Relaxed surfaces of Y4Ge3 (I-43d)

Miller indices refer to the conventional cell with roughly a = 8.9 Å. A slab's termination, or an adsorbate's site, needn't be the most stable one. Unless it was free, the lattice is the bulk crystal's, which may come from another functional.

A (211) slab (12 Ge and 16 Y atoms), relaxed in RPBE with the first 10 atoms held:
28
Lattice="7.7442 0 0 0 12.6462 0 0 0 22.1946" pbc="T T F"
Ge 1.936 7.904 9.948
Ge 5.808 11.065 9.948
Y 3.538 0 10.894
Y 7.41 6.323 10.894
Y 4.828 8.666 11.301
Y 0.956 10.304 11.301
Y 2.294 3.162 11.774
Y 6.166 3.162 11.774
Ge 0.645 0.79 12.23
Ge 4.517 5.533 12.23
Y 2.409 1.916 7.858
Y 6.281 4.407 7.858
Y 7.559 9.349 8.336
Y 3.686 9.62 8.336
Ge 5.603 7.2 8.398
Ge 1.73 11.769 8.398
Ge 4.639 2.572 9.334
Ge 0.767 3.751 9.334
Y 7.307 0.772 9.545
Y 3.435 5.551 9.545
Y 2.136 7.268 13.083
Ge 7.201 8.74 13.141
Ge 3.329 10.23 13.141
Y 6.008 11.701 13.083
Ge 4.446 1.488 13.3
Ge 0.573 4.835 13.3
Y 6.235 6.382 14.247
Y 2.363 12.588 14.247

A (211) slab (12 Ge and 16 Y atoms), relaxed in RPBE with the first 14 atoms held:
28
Lattice="7.7442 0 0 0 12.6462 0 0 0 22.1946" pbc="T T F"
Y 2.409 1.916 6.608
Y 6.281 4.407 6.608
Ge 5.603 7.2 7.148
Y 7.559 9.349 7.086
Y 3.686 9.62 7.086
Ge 1.73 11.769 7.148
Ge 4.639 2.572 8.084
Ge 0.767 3.751 8.084
Y 7.307 0.772 8.295
Y 3.435 5.551 8.295
Ge 1.936 7.904 8.698
Ge 5.808 11.065 8.698
Y 3.538 0 9.644
Y 7.41 6.323 9.644
Y 4.881 8.642 10.112
Y 1.009 10.328 10.112
Y 2.366 3.166 10.731
Y 6.238 3.157 10.731
Ge 0.594 0.675 10.956
Ge 4.466 5.648 10.956
Y 2.113 7.302 11.867
Ge 7.229 8.761 11.942
Ge 3.357 10.209 11.942
Y 5.985 11.667 11.867
Ge 4.43 1.465 12.138
Ge 0.558 4.858 12.138
Y 6.198 6.418 13.011
Y 2.326 12.551 13.011

A (211) slab (12 Ge and 16 Y atoms), relaxed in RPBE with the first 14 atoms held:
28
Lattice="7.7442 0 0 0 12.6462 0 0 0 22.1946" pbc="T T F"
Y 6.235 6.382 6.698
Y 2.363 12.588 6.698
Ge 4.446 1.488 7.644
Ge 0.573 4.835 7.644
Ge 7.201 8.74 7.804
Ge 3.329 10.23 7.804
Y 2.136 7.268 7.862
Y 6.008 11.701 7.862
Ge 0.645 0.79 8.715
Ge 4.517 5.533 8.715
Y 2.294 3.162 9.171
Y 6.166 3.162 9.171
Y 4.828 8.666 9.644
Y 0.956 10.304 9.644
Y 3.544 0.005 10.201
Y 7.416 6.318 10.201
Ge 1.925 7.998 11.073
Ge 5.797 10.972 11.073
Y 7.298 0.731 11.404
Y 3.426 5.592 11.404
Ge 4.622 2.569 11.624
Ge 0.75 3.754 11.624
Ge 5.605 7.189 12.608
Ge 1.733 11.781 12.608
Y 7.581 9.357 12.687
Y 3.709 9.612 12.687
Y 2.387 1.949 13.123
Y 6.259 4.374 13.123

A (211) slab with N added as an adsorbate (12 Ge, 1 N and 16 Y atoms), relaxed in RPBE with the first 14 atoms held:
29
Lattice="7.7442 0 0 0 12.6462 0 0 0 22.1946" pbc="T T F"
Y 6.235 6.382 6.698
Y 2.363 12.588 6.698
Ge 4.446 1.488 7.644
Ge 0.573 4.835 7.644
Ge 7.201 8.74 7.804
Ge 3.329 10.23 7.804
Y 2.136 7.268 7.862
Y 6.008 11.701 7.862
Ge 0.645 0.79 8.715
Ge 4.517 5.533 8.715
Y 2.294 3.162 9.171
Y 6.166 3.162 9.171
Y 4.828 8.666 9.644
Y 0.956 10.304 9.644
Y 7.426 6.314 10.239
Y 3.514 12.633 10.276
Ge 5.822 10.989 11.045
Ge 1.947 7.988 11.069
Y 7.353 0.745 11.428
Ge 4.569 2.501 11.397
Y 3.401 5.474 11.533
Ge 0.612 3.719 11.564
Ge 5.604 7.243 12.566
Ge 1.754 11.795 12.643
Y 7.593 9.388 12.692
Y 3.705 9.617 12.692
N 4.079 3.709 13.008
Y 2.458 2.209 13.158
Y 6.128 4.423 13.233

A (100) slab (12 Ge and 16 Y atoms), relaxed in RPBE with the first 12 atoms held:
28
Lattice="8.9422 0 0 0 8.9422 0 0 0 24.2422" pbc="T T F"
Ge 0 2.236 10.424
Y 8.363 5.05 10.963
Y 0.579 8.363 10.963
Ge 2.236 5.589 11.542
Ge 6.707 7.824 11.542
Y 5.05 5.05 12.121
Y 3.892 8.363 12.121
Ge 4.471 2.236 12.66
Y 7.286 1.656 13.198
Y 1.656 2.815 13.198
Ge 1.118 0 13.777
Ge 7.824 4.471 13.777
Y 7.958 3.766 7.931
Ge 0.002 6.324 8.266
Y 6.227 7.125 8.833
Y 2.793 6.242 8.856
Ge 5.323 4.346 9.073
Ge 3.7 0.001 9.177
Y 2.826 2.738 9.937
Y 6.031 1.61 10.086
Y 1.745 6.004 14.428
Y 7.213 7.403 14.43
Ge 4.479 6.713 14.677
Y 3.631 0.617 15.379
Y 5.304 3.871 15.384
Ge 6.391 1.094 15.944
Y 8.922 2.301 15.991
Ge 2.55 3.403 15.952

A (100) slab (12 Ge and 16 Y atoms), relaxed in RPBE with the first 16 atoms held:
28
Lattice="8.9422 0 0 0 8.9422 0 0 0 24.2422" pbc="T T F"
Y 7.958 3.766 6.681
Ge 0.002 6.324 7.016
Y 2.793 6.242 7.606
Y 6.227 7.125 7.583
Ge 5.323 4.346 7.823
Ge 3.7 0.001 7.927
Y 2.826 2.738 8.687
Y 6.031 1.61 8.836
Ge 0 2.236 9.174
Y 8.363 5.05 9.713
Y 0.579 8.363 9.713
Ge 2.236 5.589 10.292
Ge 6.707 7.824 10.292
Y 5.05 5.05 10.871
Y 3.892 8.363 10.871
Ge 4.471 2.236 11.41
Y 7.236 1.664 11.908
Y 1.709 2.81 11.86
Ge 0.961 0.002 12.741
Ge 8.022 4.48 12.779
Y 1.756 5.995 13.217
Y 7.228 7.407 13.213
Ge 4.491 6.716 13.417
Y 3.625 0.619 14.12
Y 5.348 3.877 14.132
Ge 6.389 1.097 14.67
Y 0.024 2.247 14.742
Ge 2.587 3.4 14.652

A (100) slab with N added as an adsorbate (12 Ge, 1 N and 16 Y atoms), relaxed in RPBE with the first 17 atoms held:
29
Lattice="8.9422 0 0 0 8.9422 0 0 0 24.2422" pbc="T T F"
Ge 6.391 1.094 7.048
Y 8.922 2.301 7.001
Ge 2.55 3.403 7.04
Y 3.631 0.617 7.614
Y 5.304 3.871 7.609
Ge 4.479 6.713 8.315
Y 1.745 6.004 8.564
Y 7.213 7.403 8.563
Ge 1.118 0 9.215
Ge 7.824 4.471 9.215
Y 7.286 1.656 9.794
Y 1.656 2.815 9.794
Ge 4.471 2.236 10.333
Y 5.05 5.05 10.871
Y 3.892 8.363 10.871
Ge 2.236 5.589 11.45
Ge 6.707 7.824 11.45
Y 8.37 5.193 11.968
Y 0.579 8.501 12.368
Ge 8.827 2.352 12.454
Y 6.038 1.625 13
Y 2.704 2.835 13.329
Ge 5.516 4.354 13.797
Ge 3.589 8.878 13.79
Y 6 7.125 14.136
Y 2.558 6.012 14.373
Ge 8.741 6.867 14.675
N 1.798 4.041 14.879
Y 8.679 3.938 15.105

A (100) slab with N added as an adsorbate (12 Ge, 1 N and 16 Y atoms), relaxed in RPBE with the first 17 atoms held:
29
Lattice="8.9422 0 0 0 8.9422 0 0 0 24.2422" pbc="T T F"
Ge 6.391 1.094 7.048
Y 8.922 2.301 7.001
Ge 2.55 3.403 7.04
Y 3.631 0.617 7.614
Y 5.304 3.871 7.609
Ge 4.479 6.713 8.315
Y 1.745 6.004 8.564
Y 7.213 7.403 8.563
Ge 1.118 0 9.215
Ge 7.824 4.471 9.215
Y 7.286 1.656 9.794
Y 1.656 2.815 9.794
Ge 4.471 2.236 10.333
Y 5.05 5.05 10.871
Y 3.892 8.363 10.871
Ge 2.236 5.589 11.45
Ge 6.707 7.824 11.45
Y 8.458 5.162 12.036
Y 0.548 8.483 12.326
Ge 8.621 2.256 12.518
Y 5.748 1.688 12.956
Y 2.376 3.085 13.369
Ge 3.427 0.122 13.772
Ge 5.224 4.431 13.963
Y 6.16 7.12 14.126
Y 2.742 6.269 14.184
N 1.007 4.695 14.522
Ge 8.902 6.483 14.737
Y 8.057 3.738 15.011

A (100) slab (12 Ge and 16 Y atoms), relaxed in RPBE with the first 17 atoms held:
28
Lattice="8.9422 0 0 0 8.9422 0 0 0 24.2422" pbc="T T F"
Ge 6.391 1.094 7.048
Y 8.922 2.301 7.001
Ge 2.55 3.403 7.04
Y 3.631 0.617 7.614
Y 5.304 3.871 7.609
Ge 4.479 6.713 8.315
Y 1.745 6.004 8.564
Y 7.213 7.403 8.563
Ge 1.118 0 9.215
Ge 7.824 4.471 9.215
Y 7.286 1.656 9.794
Y 1.656 2.815 9.794
Ge 4.471 2.236 10.333
Y 5.05 5.05 10.871
Y 3.892 8.363 10.871
Ge 2.236 5.589 11.45
Ge 6.707 7.824 11.45
Y 8.434 5.194 11.96
Y 0.507 8.529 12.383
Ge 8.783 2.383 12.742
Y 5.931 1.651 12.934
Y 2.749 2.795 13.055
Ge 3.558 0.027 13.791
Ge 5.19 4.373 13.988
Y 6.101 7.162 14.133
Y 2.701 6.247 14.16
Ge 8.847 6.501 14.715
Y 7.852 3.935 15.072

A (321) slab (24 Ge and 32 Y atoms), relaxed in RPBE with the first 29 atoms held:
56
Lattice="7.7442 0 0 -2.5814 19.3174 0 0 0 26.0979" pbc="T T F"
Ge 1.936 5.692 10.648
Ge 5.808 8.796 11.246
Y -0.334 11.242 11.235
Y -0.334 3.961 11.278
Y 2.294 0.69 11.544
Y 6.166 0.69 11.544
Ge 4.517 12.763 11.544
Ge -1.936 17.593 11.544
Ge 0.645 14.316 11.843
Y 4.828 6.184 12.12
Y 3.538 15.843 12.12
Ge 4.517 2.932 12.441
Y 0.956 7.793 12.43
Y 3.538 10.17 12.473
Ge 1.936 18.11 13.038
Ge 0.645 1.897 13.636
Y 2.247 4.343 13.625
Y -0.334 16.379 13.668
Ge -0.645 5.864 13.934
Ge 0.645 10.694 13.934
Y -1.578 13.108 13.934
Y 2.294 13.108 13.934
Ge 3.227 7.417 14.233
Y 6.119 8.944 14.51
Y 4.828 18.602 14.51
Y 3.538 0.894 14.82
Ge 4.517 15.35 14.831
Y 6.119 3.271 14.863
Ge 4.517 11.211 15.428
Y 6.253 2.596 8.027
Y 4.677 18.252 8.919
Ge 3.421 15.661 8.968
Ge 4.55 0.497 9.067
Ge 5.594 5.288 9.067
Y -0.196 7.444 9.336
Y 3.673 7.692 9.398
Ge 0.671 1.761 9.459
Y 3.389 3.409 9.773
Y 2.385 13.099 9.791
Ge 1.76 9.803 9.869
Y 1.14 17.138 10.091
Y -1.738 14.783 10.158
Y 2.292 9.476 15.95
Ge 0.507 14.226 16.006
Y 2.126 16.823 15.967
Ge 3.147 3.768 16.339
Ge -0.537 18.281 16.314
Y 1.014 6.038 16.365
Y 5.092 6.112 16.403
Ge 5.878 0.404 16.625
Y -0.601 11.446 16.68
Y 0.789 1.858 16.862
Y -1.579 15.79 17.009
Ge -0.264 8.544 17.09
Ge 6.975 4.203 17.667
Y 4.865 2.505 18.157

A (321) slab (24 Ge and 32 Y atoms), relaxed in RPBE with the first 41 atoms held:
56
Lattice="7.7442 0 0 -2.5814 19.3174 0 0 0 26.0979" pbc="T T F"
Y 6.253 2.596 6.777
Ge 3.421 15.661 7.718
Y 4.677 18.252 7.669
Ge 4.55 0.497 7.817
Ge 5.594 5.288 7.817
Y -0.196 7.444 8.086
Y 3.673 7.692 8.148
Ge 0.671 1.761 8.209
Y 3.389 3.409 8.523
Y 2.385 13.099 8.541
Ge 1.76 9.803 8.619
Y 1.14 17.138 8.841
Y -1.738 14.783 8.908
Ge 1.936 5.692 9.398
Y -0.334 3.961 10.028
Ge 5.808 8.796 9.996
Y -0.334 11.242 9.985
Y 2.294 0.69 10.294
Y 6.166 0.69 10.294
Ge 4.517 12.763 10.294
Ge -1.936 17.593 10.294
Ge 0.645 14.316 10.593
Y 4.828 6.184 10.87
Y 3.538 15.843 10.87
Ge 4.517 2.932 11.191
Y 0.956 7.793 11.18
Y 3.538 10.17 11.223
Ge 1.936 18.11 11.788
Ge 0.645 1.897 12.386
Y 2.247 4.343 12.375
Y -0.334 16.379 12.418
Ge -0.645 5.864 12.684
Ge 0.645 10.694 12.684
Y -1.578 13.108 12.684
Y 2.294 13.108 12.684
Ge 3.227 7.417 12.983
Y 6.119 8.944 13.26
Y 4.828 18.602 13.26
Y 3.538 0.894 13.57
Y 6.119 3.271 13.613
Ge 4.517 15.35 13.581
Ge 4.465 11.27 14.108
Y 2.288 9.483 14.697
Y 2.124 16.821 14.717
Ge 0.501 14.219 14.764
Ge 3.144 3.771 15.091
Y 1.01 6.043 15.117
Ge -0.537 18.282 15.064
Y 5.088 6.112 15.153
Ge 5.878 0.406 15.375
Y -0.638 11.446 15.42
Y 0.789 1.859 15.613
Ge -0.278 8.553 15.84
Y -1.581 15.794 15.761
Ge 6.975 4.206 16.417
Y 4.865 2.507 16.906

A (321) slab with N added as an adsorbate (24 Ge, 1 N and 32 Y atoms), relaxed in RPBE with the first 42 atoms held:
57
Lattice="7.7442 0 0 -2.5814 19.3174 0 0 0 26.0979" pbc="T T F"
Y 4.865 2.505 6.691
Ge 6.975 4.203 7.181
Ge -0.264 8.544 7.758
Y -1.579 15.79 7.839
Y 0.789 1.858 7.986
Ge 5.878 0.404 8.223
Y -0.601 11.446 8.168
Y 5.092 6.112 8.445
Ge 3.147 3.768 8.509
Y 1.014 6.038 8.483
Ge -0.537 18.281 8.534
Ge 0.507 14.226 8.842
Y 2.292 9.476 8.898
Y 2.126 16.823 8.881
Ge 4.517 11.211 9.42
Y 3.538 0.894 10.028
Y 6.119 3.271 9.985
Ge 4.517 15.35 10.017
Y 6.119 8.944 10.338
Y 4.828 18.602 10.338
Ge 3.227 7.417 10.615
Ge -0.645 5.864 10.914
Ge 0.645 10.694 10.914
Y -1.578 13.108 10.914
Y 2.294 13.108 10.914
Ge 0.645 1.897 11.212
Y 2.247 4.343 11.223
Y -0.334 16.379 11.18
Ge 1.936 18.11 11.81
Ge 4.517 2.932 12.407
Y 0.956 7.793 12.418
Y 3.538 10.17 12.375
Y 4.828 6.184 12.728
Y 3.538 15.843 12.728
Ge 0.645 14.316 13.005
Y 2.294 0.69 13.304
Y 6.166 0.69 13.304
Ge 4.517 12.763 13.304
Ge -1.936 17.593 13.304
Y -0.334 3.961 13.57
Ge 5.808 8.796 13.602
Y -0.334 11.242 13.613
Ge 1.853 5.859 14.181
Y -1.672 14.829 14.653
Ge 1.762 9.838 14.984
Y 3.234 3.652 15.069
Y 2.421 13.16 15.077
Y 1.611 17.664 15.186
Ge 0.643 2.014 15.461
Y -0.234 7.484 15.535
Y 3.683 7.732 15.467
N 3.193 19.177 15.483
Ge 5.557 5.295 15.7
Ge 3.623 15.647 16.008
Y 5.145 18.247 15.951
Ge 2.704 0.812 16.338
Y 5.58 1.732 16.491

A (321) slab with N added as an adsorbate (24 Ge, 1 N and 32 Y atoms), relaxed in RPBE with the first 42 atoms held:
57
Lattice="7.7442 0 0 -2.5814 19.3174 0 0 0 26.0979" pbc="T T F"
Y 4.865 2.505 6.691
Ge 6.975 4.203 7.181
Ge -0.264 8.544 7.758
Y -1.579 15.79 7.839
Y 0.789 1.858 7.986
Ge 5.878 0.404 8.223
Y -0.601 11.446 8.168
Y 5.092 6.112 8.445
Ge 3.147 3.768 8.509
Y 1.014 6.038 8.483
Ge -0.537 18.281 8.534
Ge 0.507 14.226 8.842
Y 2.292 9.476 8.898
Y 2.126 16.823 8.881
Ge 4.517 11.211 9.42
Y 3.538 0.894 10.028
Y 6.119 3.271 9.985
Ge 4.517 15.35 10.017
Y 6.119 8.944 10.338
Y 4.828 18.602 10.338
Ge 3.227 7.417 10.615
Ge -0.645 5.864 10.914
Ge 0.645 10.694 10.914
Y -1.578 13.108 10.914
Y 2.294 13.108 10.914
Ge 0.645 1.897 11.212
Y 2.247 4.343 11.223
Y -0.334 16.379 11.18
Ge 1.936 18.11 11.81
Ge 4.517 2.932 12.407
Y 0.956 7.793 12.418
Y 3.538 10.17 12.375
Y 4.828 6.184 12.728
Y 3.538 15.843 12.728
Ge 0.645 14.316 13.005
Y 2.294 0.69 13.304
Y 6.166 0.69 13.304
Ge 4.517 12.763 13.304
Ge -1.936 17.593 13.304
Y -0.334 3.961 13.57
Ge 5.808 8.796 13.602
Y -0.334 11.242 13.613
Ge 1.908 5.798 14.196
Y -1.647 14.874 14.948
Ge 1.755 9.808 14.98
Y 0.95 17.137 15.041
Y 3.363 3.493 15.072
Y 2.405 13.098 15.055
Ge 0.677 1.786 15.398
Y -0.192 7.487 15.53
Y 3.685 7.718 15.466
Ge 4.408 0.721 15.737
Ge 5.608 5.326 15.763
Ge 3.383 15.657 15.829
N -0.874 16.578 16.046
Y 5.246 17.969 16.096
Y 6.231 2.62 16.832

A (100) slab with Ge2Y2 beyond the crystal's formula (17 Ge and 22 Y atoms), relaxed in r2SCAN:
39
Lattice="8.8472 0 0 0 8.8472 0 0 0 27.5061" pbc="T T F"
Y 0.058 2.184 8.258
Ge 7.789 4.72 8.39
Ge 1.176 8.494 8.391
Y 1.678 5.768 8.901
Y 7.286 7.446 8.9
Ge 4.482 6.607 9.53
Y 3.774 0.464 9.727
Y 5.19 3.903 9.727
Ge 6.708 1.264 10.167
Ge 2.255 3.103 10.167
Y 0.62 0.468 11.165
Y 8.344 3.9 11.165
Ge 0.058 6.607 11.718
Y 2.861 6.106 12.115
Y 6.103 7.109 12.115
Ge 3.424 0.013 12.62
Ge 5.54 4.355 12.619
Y 6.113 1.588 13.076
Y 2.85 2.78 13.076
Ge 0.058 2.183 13.754
Y 8.309 4.975 14.432
Y 0.654 8.239 14.431
Ge 2.229 5.549 14.889
Ge 6.735 7.664 14.889
Y 4.983 4.986 15.393
Y 3.981 8.227 15.393
Ge 4.481 2.183 15.788
Y 7.189 1.622 16.342
Y 1.773 2.745 16.342
Ge 7.985 4.38 17.341
Ge 0.976 8.835 17.341
Y 1.777 5.899 17.781
Y 7.185 7.315 17.781
Ge 4.481 6.607 17.978
Y 3.641 0.564 18.607
Y 5.32 3.803 18.607
Ge 6.367 1.066 19.115
Ge 2.594 3.301 19.116
Y 0.057 2.184 19.25

A (100) slab with GeY2 beyond the crystal's formula (28 Ge and 38 Y atoms), relaxed in r2SCAN:
66
Lattice="8.8472 0 0 0 17.6943 0 0 0 25.2944" pbc="T T F"
Y 3.893 12.825 7.83
Y 0.615 13.63 7.811
Ge 2.947 15.426 8.141
Y 2.275 4.429 8.166
Ge 1.588 11.05 8.18
Ge 1.098 1.908 8.253
Ge 3.462 6.935 8.331
Y 3.736 0.631 8.791
Y 0.785 8.213 8.922
Y 0.461 16.991 8.879
Y 4.083 9.518 9.042
Ge 6.525 17.66 9.423
Y 7.339 2.682 9.627
Ge 6.865 8.873 9.64
Y 6.076 6.165 9.755
Y 6.019 14.953 9.848
Y 7.301 11.589 9.982
Ge 4.443 3.456 10.08
Ge 0.114 5.362 10.114
Ge 8.776 14.303 10.441
Ge 4.557 12.242 10.495
Y 1.674 2.686 11.026
Y 1.735 11.647 11.03
Y 2.766 14.898 11.019
Y 2.865 6.134 11.052
Ge 2.304 8.902 11.641
Ge 2.216 17.633 11.571
Y 5.028 0.523 11.992
Y 8.238 17.113 12.078
Y 8.354 8.33 12.225
Y 5.106 9.431 12.319
Ge 7.753 2.202 12.487
Ge 5.675 6.635 12.647
Ge 5.525 15.483 12.647
Ge 7.753 11.069 12.807
Y 5.106 3.84 12.975
Y 8.354 4.941 13.069
Y 8.238 13.852 13.217
Y 5.028 12.748 13.302
Ge 2.304 4.369 13.654
Ge 2.216 13.332 13.723
Y 2.865 7.137 14.242
Y 1.735 1.624 14.264
Y 1.674 10.585 14.269
Y 2.766 16.067 14.275
Ge 4.557 1.029 14.799
Ge 8.776 16.662 14.854
Ge 0.114 7.909 15.18
Ge 4.443 9.815 15.214
Y 7.301 1.682 15.313
Y 6.019 16.012 15.446
Y 6.076 7.105 15.539
Ge 6.865 4.398 15.654
Y 7.339 10.589 15.668
Ge 6.525 13.305 15.871
Y 4.083 3.753 16.253
Y 0.785 5.058 16.373
Y 0.461 13.974 16.415
Y 3.736 12.64 16.504
Ge 3.462 6.336 16.964
Ge 1.098 11.363 17.041
Ge 1.588 2.221 17.114
Y 2.275 8.841 17.128
Ge 2.947 15.539 17.153
Y 3.893 0.445 17.464
Y 0.615 17.335 17.483

A (100) slab with Y2 beyond the crystal's formula (15 Ge and 22 Y atoms), relaxed in r2SCAN:
37
Lattice="8.8472 0 0 0 8.8472 0 0 0 27.5061" pbc="T T F"
Y 0.084 2.093 8.284
Ge 7.82 4.624 8.292
Y 1.593 5.736 8.963
Y 7.16 7.267 8.963
Ge 4.365 6.598 9.493
Y 5.152 3.888 9.712
Y 3.908 0.472 9.893
Ge 2.242 2.983 10.108
Ge 6.783 1.204 10.153
Y 8.325 3.818 11.141
Y 0.65 0.463 11.174
Ge 0.062 6.575 11.578
Y 2.853 6.122 12.127
Y 6.112 7.103 12.128
Ge 5.537 4.337 12.576
Ge 3.439 0.014 12.672
Y 6.125 1.57 13.093
Y 2.866 2.791 13.08
Ge 0.075 2.173 13.754
Y 8.334 4.986 14.383
Y 0.707 8.245 14.456
Ge 2.249 5.568 14.912
Ge 6.771 7.664 14.851
Y 5.018 4.972 15.329
Y 4.033 8.234 15.422
Ge 4.484 2.196 15.923
Y 7.22 1.606 16.34
Y 1.729 2.785 16.359
Ge 7.959 4.324 17.336
Ge 0.887 0.017 17.414
Y 7.225 7.19 17.628
Y 1.795 5.954 17.778
Ge 4.505 6.737 18.025
Y 5.169 3.943 18.521
Y 3.636 0.668 18.556
Y 8.842 2.191 19.222
Ge 2.528 3.288 19.208

A (100) slab with Ge2Y4 beyond the crystal's formula (14 Ge and 20 Y atoms), relaxed in r2SCAN:
34
Lattice="8.8472 0 0 0 8.8472 0 0 0 25.2944" pbc="T T F"
Y 7.181 1.77 7.804
Y 1.666 2.653 7.804
Ge 0.709 0.031 8.121
Ge 8.138 4.392 8.121
Y 1.643 6.172 8.872
Y 7.204 7.099 8.872
Ge 4.424 6.635 9.447
Y 3.849 0.524 9.834
Y 4.998 3.899 9.834
Ge 6.581 1.142 10.444
Ge 2.267 3.282 10.444
Y 0.548 0.574 11.003
Y 8.3 3.849 11.003
Ge 0 6.635 11.503
Y 2.807 6.066 12.075
Y 6.041 7.204 12.075
Ge 3.287 0 12.647
Ge 5.56 4.424 12.647
Y 6.041 1.643 13.219
Y 2.807 2.781 13.219
Ge 0 2.212 13.791
Y 8.3 4.998 14.292
Y 0.548 8.273 14.292
Ge 2.267 5.565 14.85
Ge 6.581 7.706 14.85
Y 4.998 4.948 15.46
Y 3.849 8.323 15.46
Ge 4.424 2.212 15.847
Y 7.204 1.748 16.423
Y 1.643 2.675 16.423
Ge 8.138 4.455 17.174
Ge 0.709 8.816 17.174
Y 1.666 6.194 17.49
Y 7.181 7.077 17.49

A (100) slab with GeY6 beyond the crystal's formula (34 Ge and 50 Y atoms), relaxed in r2SCAN:
84
Lattice="8.8472 0 0 0 17.6943 0 0 0 29.7179" pbc="T T F"
Y 0.041 2.338 8.303
Ge 1.132 17.472 8.263
Y 1.838 14.811 8.897
Y 7.354 16.436 8.91
Y 1.666 5.958 9.04
Y 7.199 7.345 8.978
Ge 4.604 15.479 9.445
Ge 4.453 6.641 9.471
Y 3.776 0.5 9.71
Y 4.999 3.921 9.92
Y 3.951 9.375 9.955
Y 5.021 12.74 9.955
Ge 6.692 1.418 10.125
Ge 2.139 3.204 10.193
Ge 6.722 10.093 10.209
Ge 2.257 12.029 10.232
Y 0.651 9.455 10.962
Y 8.347 12.635 11.018
Y 0.612 0.558 11.125
Y 8.253 3.922 11.206
Ge 0.042 15.432 11.437
Ge 0.038 6.697 11.513
Y 6.105 15.955 12.048
Y 6.095 7.157 12.137
Y 2.836 14.94 12.093
Y 2.826 6.134 12.155
Ge 3.374 0.041 12.562
Ge 5.505 4.403 12.676
Ge 3.395 8.884 12.698
Ge 5.551 13.221 12.699
Y 6.068 1.606 13.136
Y 2.798 2.812 13.187
Y 6.112 10.444 13.187
Y 2.834 11.664 13.19
Ge 0.047 11.053 13.665
Ge 0.005 2.222 13.769
Y 8.304 13.818 14.247
Y 0.596 8.283 14.254
Y 0.582 17.116 14.29
Y 8.3 4.996 14.403
Ge 2.245 14.369 14.832
Ge 6.657 16.598 14.817
Ge 2.233 5.52 14.901
Ge 6.668 7.749 14.886
Y 3.877 17.122 15.315
Y 5.006 5.002 15.428
Y 3.88 8.3 15.471
Y 5.02 13.835 15.464
Ge 4.429 2.202 15.949
Ge 4.471 11.065 16.053
Y 7.221 1.612 16.531
Y 7.257 10.454 16.528
Y 1.689 11.674 16.531
Y 1.644 2.818 16.582
Ge 1.081 0.02 17.042
Ge 1.127 8.897 17.019
Ge 7.819 13.234 17.02
Ge 7.798 4.383 17.156
Y 7.26 7.177 17.625
Y 1.671 14.961 17.581
Y 7.249 15.984 17.562
Y 1.682 6.163 17.67
Ge 4.461 15.421 18.205
Ge 4.466 6.686 18.281
Y 3.83 0.501 18.512
Y 5.035 3.866 18.593
Y 3.923 9.483 18.7
Y 5.075 12.663 18.756
Ge 6.562 1.22 19.525
Ge 6.68 10.089 19.486
Ge 2.298 12.025 19.509
Ge 2.268 3.005 19.593
Y 0.576 0.502 19.798
Y 0.598 9.378 19.762
Y 8.375 12.743 19.763
Y 8.2 3.923 20.008
Ge 0.029 15.477 20.247
Ge 0.181 6.639 20.272
Y 2.776 14.773 20.74
Y 6.09 16.16 20.678
Y 2.93 5.682 20.808
Y 6.261 7.306 20.821
Y 4.465 2.085 21.415
Ge 5.555 4.645 21.455

A (100) slab with Ge2Y6 beyond the crystal's formula (38 Ge and 54 Y atoms), relaxed in r2SCAN:
92
Lattice="8.8472 0 0 0 17.6943 0 0 0 29.7179" pbc="T T F"
Y 3.951 0.671 7.766
Y 4.94 3.864 7.799
Ge 6.624 1.513 8.09
Ge 2.271 3.012 8.117
Y 4.483 11.018 8.296
Ge 1.948 12.104 8.268
Y 0.466 0.557 8.831
Y 8.424 3.93 8.856
Y 0.888 9.509 8.938
Y 8.135 12.733 8.959
Ge 0.071 6.741 9.481
Ge 8.783 15.485 9.496
Y 2.666 14.767 9.65
Y 2.787 6.101 9.89
Y 6.186 7.272 9.864
Y 6.065 16.042 9.851
Ge 3.61 8.931 10.204
Ge 5.363 13.166 10.174
Ge 5.522 4.531 10.433
Ge 3.348 17.564 10.359
Y 6.08 1.682 10.96
Y 2.82 2.74 10.978
Y 6.1 10.494 11.21
Y 2.771 11.661 11.161
Ge 0.02 2.226 11.441
Ge 0.011 11.061 11.552
Y 0.577 17.112 12.035
Y 8.315 5.021 12.081
Y 0.509 8.283 12.135
Y 8.33 13.862 12.123
Ge 2.253 14.385 12.593
Ge 6.619 16.565 12.603
Ge 2.254 5.579 12.66
Ge 6.618 7.741 12.706
Y 5.028 5.027 13.243
Y 3.83 8.277 13.204
Y 5.024 13.843 13.171
Y 3.851 17.106 13.187
Ge 4.437 2.21 13.684
Ge 4.437 11.065 13.776
Y 7.214 1.656 14.246
Y 1.666 2.79 14.264
Y 7.222 10.475 14.37
Y 1.655 11.617 14.373
Ge 1.123 0.011 14.817
Ge 7.765 4.424 14.859
Ge 1.123 8.836 14.901
Ge 7.725 13.271 14.859
Y 1.655 14.925 15.345
Y 7.222 16.066 15.348
Y 1.666 6.057 15.454
Y 7.214 7.191 15.472
Ge 4.437 15.477 15.941
Ge 4.437 6.637 16.034
Y 3.83 0.57 16.514
Y 5.028 3.82 16.475
Y 3.851 9.436 16.531
Y 5.024 12.698 16.547
Ge 6.618 1.106 17.012
Ge 2.254 3.268 17.058
Ge 6.619 9.976 17.115
Ge 2.253 12.156 17.125
Y 0.509 0.564 17.583
Y 8.315 3.826 17.637
Y 8.33 12.68 17.594
Y 0.577 9.429 17.683
Ge 0.011 15.48 18.166
Ge 0.02 6.621 18.277
Y 6.1 16.048 18.508
Y 2.771 14.88 18.557
Y 2.82 6.108 18.74
Y 6.08 7.165 18.758
Ge 5.522 4.316 19.285
Ge 3.348 8.977 19.359
Ge 5.363 13.376 19.544
Ge 3.61 17.611 19.514
Y 2.787 2.747 19.828
Y 6.186 1.575 19.854
Y 6.065 10.5 19.867
Y 2.666 11.774 20.068
Ge 0.071 2.106 20.237
Ge 8.783 11.056 20.222
Y 8.135 13.808 20.759
Y 0.888 17.033 20.78
Y 8.424 4.918 20.861
Y 0.466 8.29 20.887
Y 4.483 15.523 21.422
Ge 1.948 14.438 21.45
Ge 2.271 5.835 21.601
Ge 6.624 7.334 21.628
Y 4.94 4.984 21.919
Y 3.951 8.176 21.952
